Relaxed surfaces of AuPt7Zr2 (C2/m)

Miller indices refer to the conventional cell with roughly a = 9.8 Å, b = 5.7 Å, c = 23.2 Å, beta = 90.0°. A slab's termination, or an adsorbate's site, needn't be the most stable one. Unless it was free, the lattice is the bulk crystal's, which may come from another functional.

A (001) slab (4 Au, 28 Pt and 8 Zr atoms), relaxed in r2SCAN:
40
Lattice="5.6865 0 0 2.8433 4.9246 0 0 0 35.9796" pbc="T T F"
Au 2.79 1.611 7.389
Au 7.052 4.072 7.471
Pt 5.634 1.594 7.623
Pt 4.197 4.082 7.623
Zr 0.02 0.012 9.85
Pt 2.859 0.005 9.899
Pt 1.434 2.474 9.899
Pt 4.272 2.466 9.902
Zr 5.683 3.281 12.116
Pt 1.432 0.827 12.201
Pt 4.225 0.836 12.193
Pt 2.837 3.241 12.193
Zr 8.522 4.92 14.437
Pt 4.264 2.462 14.522
Pt 7.098 2.464 14.53
Pt 5.682 4.915 14.53
Zr 2.839 1.639 16.83
Pt 5.68 1.638 16.831
Pt 4.259 4.1 16.831
Pt 7.103 4.101 16.837
Pt 1.418 0.819 19.143
Pt 4.263 0.82 19.148
Pt 2.841 3.282 19.148
Zr 5.683 3.281 19.15
Pt 2.839 0.005 21.45
Pt 1.424 2.456 21.45
Zr 0 0 21.543
Pt 4.257 2.458 21.458
Pt 5.685 1.679 23.787
Pt 4.297 4.084 23.787
Pt 7.089 4.093 23.778
Zr 2.838 1.639 23.864
Pt 7.088 2.446 26.081
Pt 4.25 2.454 26.078
Pt 5.663 4.915 26.081
Zr 8.501 4.908 26.13
Pt 4.324 0.838 28.357
Pt 2.888 3.326 28.357
Au 1.47 0.848 28.509
Au 5.731 3.309 28.591
